Relaxed structures: Fm-3m HfN(100) on I-42d SiO2(110)

5 cells of HfN(100) on 2 of SiO2(110), with [031] along [1-10]; the film is strained by +2.2% and −3.2% in the plane and +0.4% along its normal. The learned potential PET-MAD placed the film on the substrate, for up to three pairs of terminations. DFT then relaxed up to 6 Å on each side of the interface, with the rest of the substrate held and the rest of the film rigid, and the same atoms of each slab alone.

The strained slab of Fm-3m HfN(100) alone (30 Hf and 30 N atoms), relaxed in r2SCAN+rVV10:
60
Lattice="4.7502 5.0174 0 -5.2997 5.0174 0 0 0 25.6" pbc="T T F"
N -1.662 1.97 7.1
N 2.248 3.977 7.1
N -0.822 4.981 7.1
N -3.892 5.984 7.1
N 0.018 7.991 7.1
Hf 0.293 2.974 7.245
Hf -2.777 3.977 7.245
Hf 4.203 4.981 7.245
Hf 1.133 5.984 7.245
Hf -1.937 6.988 7.245
N 0.293 2.974 9.334
N -2.776 3.977 9.334
N 4.203 4.981 9.334
N 1.134 5.984 9.334
N -1.936 6.988 9.334
Hf -1.662 1.97 9.471
Hf 2.248 3.977 9.471
Hf -0.822 4.981 9.471
Hf -3.891 5.984 9.471
Hf 0.019 7.991 9.471
Hf 0.294 2.973 11.617
Hf -2.776 3.977 11.617
Hf 4.204 4.98 11.617
Hf 1.134 5.984 11.617
Hf -1.936 6.987 11.617
N -1.661 1.97 11.737
N 2.249 3.977 11.737
N -0.821 4.98 11.737
N -3.891 5.984 11.737
N 0.019 7.991 11.737
Hf -1.661 1.97 13.925
N 0.294 2.973 13.925
N -2.776 3.977 13.925
Hf 2.249 3.977 13.925
Hf -0.821 4.98 13.925
N 4.204 4.98 13.925
Hf -3.891 5.984 13.925
N 1.134 5.984 13.925
N -1.936 6.987 13.925
Hf 0.019 7.991 13.925
N -1.66 1.968 16.199
Hf 0.293 2.972 16.179
Hf -2.777 3.976 16.179
N 2.25 3.975 16.199
N -0.82 4.978 16.199
Hf 4.203 4.979 16.179
N -3.89 5.982 16.199
Hf 1.133 5.983 16.179
Hf -1.937 6.986 16.179
N 0.02 7.989 16.199
Hf -1.658 1.969 18.343
Hf 2.252 3.976 18.343
Hf -0.818 4.98 18.343
Hf -3.888 5.983 18.343
Hf 0.022 7.99 18.343
N 0.297 2.972 18.55
N -2.773 3.976 18.55
N 4.207 4.979 18.55
N 1.138 5.982 18.55
N -1.932 6.986 18.55
